Relaxed crystal structures

LiRaSF (Cmcm), relaxed in r2SCAN:
{"group": "Cmcm", "cell": {"a": 4.36, "b": 12.188, "c": 6.242}, "sites": [["Ra", "4c", 0, 0.3806, 0.25], ["Li", "4c", 0, 0.0925, 0.25], ["S", "4c", 0, 0.6806, 0.25], ["F", "4a", 0, 0, 0]]}

CsSrSF (P4/nmm), relaxed in r2SCAN:
{"group": "P4/nmm", "origin": 2, "cell": {"a": 4.243, "c": 12.153}, "sites": [["Sr", "2c", 0.25, 0.25, 0.1279], ["F", "2c", 0.25, 0.25, 0.3409], ["Cs", "2c", 0.25, 0.25, 0.6146], ["S", "2c", 0.25, 0.25, 0.8799]]}

CsBaSF (P4/nmm), relaxed in r2SCAN:
{"group": "P4/nmm", "origin": 2, "cell": {"a": 4.465, "c": 12.352}, "sites": [["Ba", "2c", 0.25, 0.25, 0.1343], ["F", "2c", 0.25, 0.25, 0.3592], ["Cs", "2c", 0.25, 0.25, 0.6092], ["S", "2c", 0.25, 0.25, 0.8762]]}

NaRaSF (R-3m), relaxed in r2SCAN:
{"group": "R-3m", "cell": {"a": 4.586, "c": 33.945}, "sites": [["Ra", "6c", 0, 0, 0.3875], ["Na", "6c", 0, 0, 0.1941], ["S", "6c", 0, 0, 0.1108], ["F", "6c", 0, 0, 0.3063]]}
